Relaxed structures from a DFT study of C at the asymmetric 86° grain boundary (8 -9 1 5)/(4 -3 -1 -15) in hcp Ru

They can include metastable forms and reference structures, such as a clean host or a free molecule. Learned potentials proposed many of the starting structures, and made any amorphous part.

A form of the boundary (C4Ru232), relaxed in r2SCAN:
236
Lattice="9.7382 0 0.0087 0.3638 10.6345 -0.0039 -2.6014 4.13 31.0227" pbc="T T T"
Ru 4.485 9.546 0.02
Ru 7.106 9.279 0.236
Ru 5.612 7.1 0.287
Ru 6.734 4.656 0.546
Ru 8.234 6.832 0.503
Ru 7.86 2.219 0.805
Ru 9.358 4.393 0.765
Ru 0.748 1.951 1.022
Ru 9.351 10.403 1.065
Ru 0.743 7.959 1.317
Ru 2.24 10.136 1.286
Ru 3.367 7.7 1.543
Ru 1.872 5.52 1.586
Ru 2.995 3.075 1.848
Ru 4.497 5.251 1.809
Ru 4.126 0.632 2.109
Ru 5.612 2.811 2.057
Ru 6.741 0.37 2.311
Ru 5.621 8.827 2.375
Ru 6.75 6.373 2.636
Ru 8.234 8.546 2.577
Ru 9.365 6.107 2.839
Ru 7.88 3.927 2.911
Ru 0.763 3.676 3.109
Ru 9 1.491 3.152
Ru 1.882 1.219 3.345
Ru 0.744 9.691 3.408
Ru 3.374 9.417 3.621
Ru 1.865 7.248 3.675
Ru 4.505 6.978 3.867
Ru 2.987 4.805 3.95
Ru 4.099 2.339 4.207
Ru 5.617 4.522 4.159
Ru 6.716 2.076 4.407
Ru 5.578 10.531 4.479
Ru 8.2 10.281 4.645
Ru 6.757 8.088 4.736
Ru 9.385 7.827 4.938
Ru 7.888 5.64 5.003
Ru 9.009 3.244 5.245
Ru 0.771 5.398 5.218
Ru 0.377 0.77 5.416
Ru 1.874 2.941 5.507
Ru 1.888 8.978 5.765
Ru 3.356 11.184 5.786
Ru 3.033 6.51 5.939
Ru 4.495 8.697 6.043
Ru 5.623 6.26 6.199
Ru 4.145 4.026 6.299
Ru 6.787 3.76 6.489
Ru 7.853 1.355 6.618
Ru 5.216 1.622 6.609
Ru 6.696 9.839 6.847
Ru 9.29 9.531 6.859
Ru 7.868 7.36 7.081
Ru 0.828 7.143 7.308
Ru 9.021 4.934 7.377
Ru 1.941 4.664 7.492
C 3.031 8.99 7.508
Ru 2.872 2.178 7.826
Ru 0.274 1.348 7.918
Ru 4.112 5.785 8.187
Ru 4.347 10.376 8.151
Ru 6.662 5.431 8.455
Ru 5.711 8.007 8.51
Ru 5.236 3.391 8.621
Ru 1.38 9.682 8.551
Ru 6.993 11.624 8.778
Ru 7.983 3.089 8.933
C 0.739 5.645 8.951
Ru 8.114 9.166 9.02
Ru 0.84 3.292 9.212
Ru 3.125 7.97 9.278
Ru 0.356 7.555 9.752
Ru 4.466 1.56 10.033
Ru 7.581 6.953 10.077
Ru 2.33 11.65 10.078
Ru 2.327 5.617 10.344
Ru -0.39 11.112 10.312
Ru 4.931 6.253 10.415
Ru -0.423 5.074 10.58
Ru 6.727 10.41 10.822
Ru 6.739 4.347 10.905
Ru 4.154 9.828 10.948
Ru 1.557 9.307 11.128
Ru 4.146 3.878 11.204
Ru 1.575 3.255 11.539
Ru 8.671 8.768 11.535
Ru 8.62 2.71 11.664
Ru 6.025 8.119 11.741
Ru 6.043 2.087 12.03
Ru 3.37 7.49 11.995
Ru 0.784 6.892 12.245
Ru 3.736 12.077 12.29
Ru 7.887 6.271 12.514
Ru 1.12 11.526 12.49
Ru 5.267 5.661 12.829
Ru 8.26 10.95 12.797
Ru 2.644 5.1 12.957
Ru 5.598 10.304 13.101
Ru 0.022 4.505 13.198
Ru 3.008 9.738 13.325
Ru 7.154 3.912 13.509
Ru 0.407 9.145 13.615
Ru 4.516 3.309 13.766
Ru 7.512 8.537 13.866
Ru 1.891 2.71 14.08
Ru 4.884 7.934 14.114
Ru -0.718 2.146 14.323
Ru 2.266 7.333 14.349
Ru -0.348 6.742 14.585
Ru 6.757 12.163 14.57
Ru 6.768 6.149 14.882
Ru 4.129 11.576 14.871
Ru 1.504 10.988 15.086
Ru 4.13 5.549 15.153
Ru 1.52 4.973 15.39
Ru 8.633 10.385 15.367
Ru 6.009 9.78 15.636
Ru -1.105 4.368 15.66
Ru 6.024 3.764 15.941
Ru 3.398 9.203 15.874
Ru 0.76 8.603 16.145
Ru 3.399 3.176 16.155
Ru 7.876 8.01 16.442
Ru 0.771 2.589 16.457
Ru 5.262 7.419 16.678
Ru 8.246 12.607 16.703
Ru 2.644 6.819 16.913
Ru 5.638 12.042 16.946
Ru 0.016 6.215 17.16
Ru 3.012 11.444 17.26
Ru 7.121 5.607 17.412
Ru 0.374 10.84 17.518
Ru 4.52 5.014 17.702
Ru 7.506 10.247 17.828
Ru 1.93 4.448 17.926
Ru 4.885 9.653 18.07
Ru -0.731 3.802 18.23
Ru 2.261 9.092 18.197
Ru 6.408 3.227 18.536
Ru -0.359 8.481 18.513
Ru 3.793 2.675 18.737
Ru 6.745 7.861 18.782
Ru 4.158 7.262 19.031
Ru 1.485 12.666 18.996
Ru 1.503 6.633 19.286
Ru -1.092 12.043 19.363
Ru -1.143 5.985 19.492
Ru 5.953 11.497 19.488
Ru 3.382 10.874 19.823
Ru 5.971 5.445 19.898
Ru 3.374 4.925 20.078
Ru 0.789 10.406 20.121
Ru 0.801 4.342 20.205
Ru 7.951 9.679 20.447
Ru 2.597 8.499 20.612
Ru 7.918 3.64 20.715
Ru 5.201 9.135 20.683
Ru 5.198 3.103 20.949
Ru -0.053 7.8 20.95
Ru 3.063 13.193 20.993
Ru 7.172 7.198 21.275
Ru 4.403 6.782 21.749
Ru 6.688 11.461 21.814
Ru -0.586 5.587 22.007
C 6.79 9.107 22.076
Ru -0.455 11.663 22.093
Ru 0.535 3.128 22.249
Ru 2.292 11.361 22.405
Ru 6.148 5.07 22.475
Ru 1.817 6.746 22.517
Ru 0.866 9.321 22.571
Ru 3.417 8.968 22.84
Ru 3.181 4.376 22.876
Ru 7.255 13.404 23.109
Ru 4.656 12.574 23.201
C 4.497 5.762 23.519
Ru 5.587 10.088 23.535
Ru -1.493 9.819 23.649
Ru 6.701 7.609 23.718
Ru -0.34 7.392 23.946
Ru 0.832 4.913 24.179
Ru -1.762 5.222 24.167
Ru 2.313 13.13 24.417
Ru -0.325 13.397 24.408
Ru 0.741 10.993 24.538
Ru 3.383 10.726 24.727
Ru 1.905 8.492 24.827
Ru 3.033 6.055 24.984
Ru 4.495 8.242 25.088
Ru 4.172 3.568 25.24
Ru 5.64 5.775 25.262
Ru 5.654 11.811 25.519
Ru 7.151 13.982 25.611
Ru 6.757 9.354 25.808
Ru -1.481 11.508 25.782
Ru -0.36 9.112 26.024
Ru -1.856 6.925 26.088
Ru 0.771 6.665 26.291
Ru -0.672 4.471 26.381
Ru 1.951 4.222 26.548
Ru 0.812 12.677 26.62
Ru 3.429 12.413 26.819
Ru 1.912 10.23 26.868
Ru 4.541 9.948 27.076
Ru 3.023 7.774 27.159
Ru 4.154 5.335 27.406
Ru 5.663 7.505 27.352
Ru 6.784 5.061 27.618
Ru 5.646 13.533 27.681
Ru 6.765 11.076 27.918
Ru -1.472 13.261 27.875
Ru -0.352 10.825 28.116
Ru -1.837 8.645 28.188
Ru -0.706 6.206 28.45
Ru 0.778 8.379 28.39
Ru 1.907 5.925 28.652
Ru 0.787 14.382 28.716
Ru 3.403 14.121 28.917
Ru 1.917 11.941 28.969
Ru 3.031 9.502 29.218
Ru 4.533 11.678 29.178
Ru 5.656 9.232 29.441
Ru 4.161 7.052 29.484
Ru 5.288 4.617 29.74
Ru 6.785 6.793 29.71
Ru -1.823 4.349 29.962
Ru 6.78 12.801 30.004
Ru -0.331 12.533 30.222
Ru -1.829 10.359 30.261
Ru -0.705 7.921 30.523
Ru 0.794 10.096 30.481
Ru 1.916 7.653 30.74
Ru 0.422 5.473 30.791
Ru 3.044 5.207 31.006

A form of the boundary (C4Ru232), relaxed in r2SCAN:
236
Lattice="9.7382 0 0.0075 0.3638 10.6345 -0.0095 -2.5303 3.9607 30.9777" pbc="T T T"
Ru 4.484 9.545 0.023
Ru 7.104 9.277 0.233
Ru 5.613 7.103 0.287
Ru 6.731 4.658 0.547
Ru 8.231 6.834 0.5
Ru 7.858 2.215 0.804
Ru 9.355 4.39 0.764
Ru 0.748 1.95 1.022
Ru 9.348 10.404 1.062
Ru 0.742 7.959 1.316
Ru 2.239 10.137 1.292
Ru 3.366 7.7 1.54
Ru 1.873 5.52 1.584
Ru 4.499 5.255 1.815
Ru 3.001 3.077 1.85
Ru 4.127 0.627 2.115
Ru 5.614 2.807 2.06
Ru 6.736 0.366 2.316
Ru 5.616 8.829 2.373
Ru 6.752 6.375 2.632
Ru 8.232 8.549 2.58
Ru 9.366 6.109 2.83
Ru 7.879 3.924 2.906
Ru 8.988 1.488 3.138
Ru 0.77 3.674 3.109
Ru 1.89 1.223 3.343
Ru 0.753 9.678 3.43
Ru 3.377 9.417 3.635
Ru 1.87 7.257 3.668
Ru 4.505 6.98 3.858
Ru 2.988 4.802 3.952
Ru 4.091 2.33 4.218
Ru 5.624 4.523 4.153
Ru 6.714 2.064 4.412
Ru 5.562 10.52 4.507
Ru 8.202 10.289 4.641
Ru 6.732 8.104 4.753
Ru 9.366 7.815 4.94
Ru 7.893 5.648 4.981
Ru 9.016 3.248 5.222
Ru 0.775 5.407 5.193
Ru 0.381 0.777 5.38
Ru 1.873 2.942 5.518
Ru 1.9 8.978 5.764
Ru 3.334 11.15 5.81
Ru 3.032 6.551 5.947
Ru 4.515 8.706 6.093
Ru 5.627 6.252 6.173
Ru 4.168 4.037 6.259
Ru 6.801 3.74 6.467
Ru 7.884 1.361 6.624
Ru 5.247 1.61 6.636
Ru 9.318 9.538 6.849
Ru 6.711 9.866 6.871
Ru 7.845 7.375 7.078
Ru 9.042 4.94 7.339
Ru 0.83 7.171 7.272
Ru 1.941 4.681 7.485
Ru 0.421 1.241 7.836
Ru 2.912 2.28 7.927
Ru 4.118 5.836 8.165
Ru 4.011 10.214 8.195
Ru 6.714 5.41 8.422
Ru 5.261 3.385 8.599
Ru 5.656 8.144 8.584
Ru 1.396 9.582 8.555
Ru 7.075 11.66 8.821
Ru 8.043 3.094 8.909
C 0.635 5.595 8.894
Ru 8.15 9.127 9.016
C 3.373 4.042 9.081
Ru 0.811 3.191 9.24
Ru 3.127 7.938 9.327
Ru 0.396 7.465 9.733
Ru 4.513 1.389 9.953
Ru 2.339 11.537 10.048
Ru 7.595 6.9 10.059
Ru 2.336 5.45 10.247
Ru -0.31 11.026 10.294
Ru 5.025 6.164 10.398
Ru -0.408 5.007 10.601
Ru 6.767 10.325 10.801
Ru 6.778 4.286 10.882
Ru 4.195 9.7 10.887
Ru 4.175 3.74 11.139
Ru 1.581 9.22 11.14
Ru 1.595 3.145 11.545
Ru 8.708 8.681 11.522
Ru 8.657 2.622 11.641
Ru 6.056 8.025 11.742
Ru 3.385 7.384 11.926
Ru 6.073 2 11.981
Ru 0.811 6.803 12.239
Ru 3.785 11.984 12.244
Ru 7.917 6.195 12.501
Ru 1.164 11.434 12.475
Ru 5.291 5.572 12.816
Ru 8.3 10.862 12.773
Ru 2.68 5.005 12.931
Ru 5.63 10.216 13.081
Ru 0.049 4.418 13.189
Ru 3.049 9.646 13.295
Ru 7.18 3.822 13.485
Ru 0.443 9.048 13.599
Ru 4.551 3.211 13.748
Ru 7.547 8.455 13.853
Ru 1.934 2.616 14.066
Ru 4.911 7.838 14.094
Ru -0.683 2.051 14.302
Ru 2.301 7.24 14.33
Ru 6.792 12.078 14.539
Ru -0.315 6.652 14.574
Ru 4.159 11.485 14.841
Ru 6.796 6.055 14.853
Ru 4.159 5.455 15.137
Ru 1.54 10.896 15.072
Ru 8.67 10.296 15.348
Ru 1.554 4.876 15.362
Ru -1.075 4.271 15.635
Ru 6.041 9.691 15.621
Ru 3.436 9.112 15.846
Ru 6.055 3.671 15.911
Ru 3.437 3.082 16.142
Ru 0.799 8.512 16.13
Ru 0.804 2.489 16.444
Ru 7.91 7.915 16.409
Ru 5.294 7.327 16.653
Ru 8.278 12.515 16.681
Ru 2.685 6.729 16.89
Ru 5.662 11.95 16.917
Ru 0.048 6.112 17.13
Ru 3.044 11.355 17.236
Ru 7.152 5.519 17.384
Ru 0.416 10.745 17.498
Ru 4.546 4.921 17.688
Ru 7.546 10.148 17.794
Ru 1.965 4.351 17.902
Ru 4.915 9.562 18.053
Ru -0.705 3.704 18.21
Ru 2.304 8.995 18.168
Ru 6.432 3.133 18.509
Ru -0.322 8.372 18.482
Ru 3.81 2.583 18.739
Ru 6.785 7.764 18.744
Ru 1.523 12.567 19.002
Ru 4.21 7.182 19.057
Ru 1.539 6.542 19.241
Ru -1.061 11.945 19.342
Ru 6.001 11.422 19.438
Ru -1.113 5.886 19.461
Ru 6.015 5.346 19.843
Ru 3.42 10.827 19.845
Ru 3.401 4.866 20.096
Ru 0.817 10.281 20.101
Ru 0.829 4.242 20.183
Ru 8.003 9.56 20.383
Ru 2.571 8.403 20.585
Ru 7.906 3.54 20.689
Ru 5.26 9.116 20.736
Ru 5.257 3.03 20.935
Ru 0.001 7.666 20.925
Ru 3.082 13.178 21.031
Ru 7.2 7.101 21.25
Ru 4.469 6.629 21.657
Ru 6.784 11.375 21.743
C 4.222 10.525 21.903
Ru -0.554 5.44 21.968
C 6.961 8.972 22.089
Ru -0.447 11.472 22.075
Ru 0.521 2.907 22.162
Ru 6.199 4.985 22.428
Ru 1.94 6.423 22.399
Ru 2.335 11.182 22.384
Ru 0.882 9.157 22.561
Ru 3.584 4.353 22.789
Ru 3.477 8.731 22.818
Ru 4.683 12.287 23.057
Ru 7.174 13.325 23.147
Ru 5.655 9.886 23.498
Ru -1.447 9.627 23.644
Ru 6.766 7.396 23.711
Ru -0.249 7.191 23.905
Ru 0.884 4.701 24.113
Ru -1.722 5.029 24.134
Ru 2.349 12.957 24.347
Ru -0.288 13.206 24.36
Ru 0.794 10.827 24.517
Ru 3.428 10.53 24.724
Ru 1.969 8.315 24.81
Ru 3.081 5.861 24.89
Ru 4.563 8.016 25.036
Ru 4.262 3.416 25.174
Ru 5.695 5.589 25.219
Ru 5.722 11.624 25.466
Ru 7.214 13.79 25.603
Ru 6.82 9.16 25.79
Ru -1.421 11.319 25.762
Ru -1.771 6.752 26.044
Ru -0.298 8.919 26.002
Ru 0.863 6.463 26.23
Ru -0.606 4.278 26.343
Ru 2.034 4.046 26.476
Ru 0.881 12.503 26.571
Ru 1.971 10.043 26.83
Ru 3.505 12.237 26.765
Ru 4.608 9.765 27.031
Ru 3.091 7.587 27.126
Ru 4.218 5.15 27.348
Ru 5.725 7.31 27.316
Ru 6.843 4.889 27.553
Ru 5.705 13.343 27.64
Ru -1.392 13.079 27.845
Ru 6.825 10.892 27.874
Ru -0.283 10.643 28.078
Ru -1.771 8.457 28.153
Ru -0.637 6.018 28.403
Ru 0.844 8.191 28.351
Ru 1.979 5.738 28.611
Ru 0.86 14.201 28.667
Ru 1.981 11.76 28.924
Ru 3.469 13.94 28.868
Ru 4.595 11.49 29.133
Ru 3.097 9.312 29.169
Ru 4.23 6.866 29.443
Ru 5.722 9.047 29.399
Ru 5.357 4.43 29.691
Ru 6.854 6.608 29.667
Ru -1.753 4.163 29.921
Ru 6.847 12.616 29.961
Ru -1.76 10.177 30.22
Ru -0.263 12.352 30.179
Ru 0.864 9.908 30.436
Ru -0.636 7.733 30.483
Ru 1.983 7.464 30.696
Ru 0.491 5.29 30.75
Ru 3.112 5.021 30.96
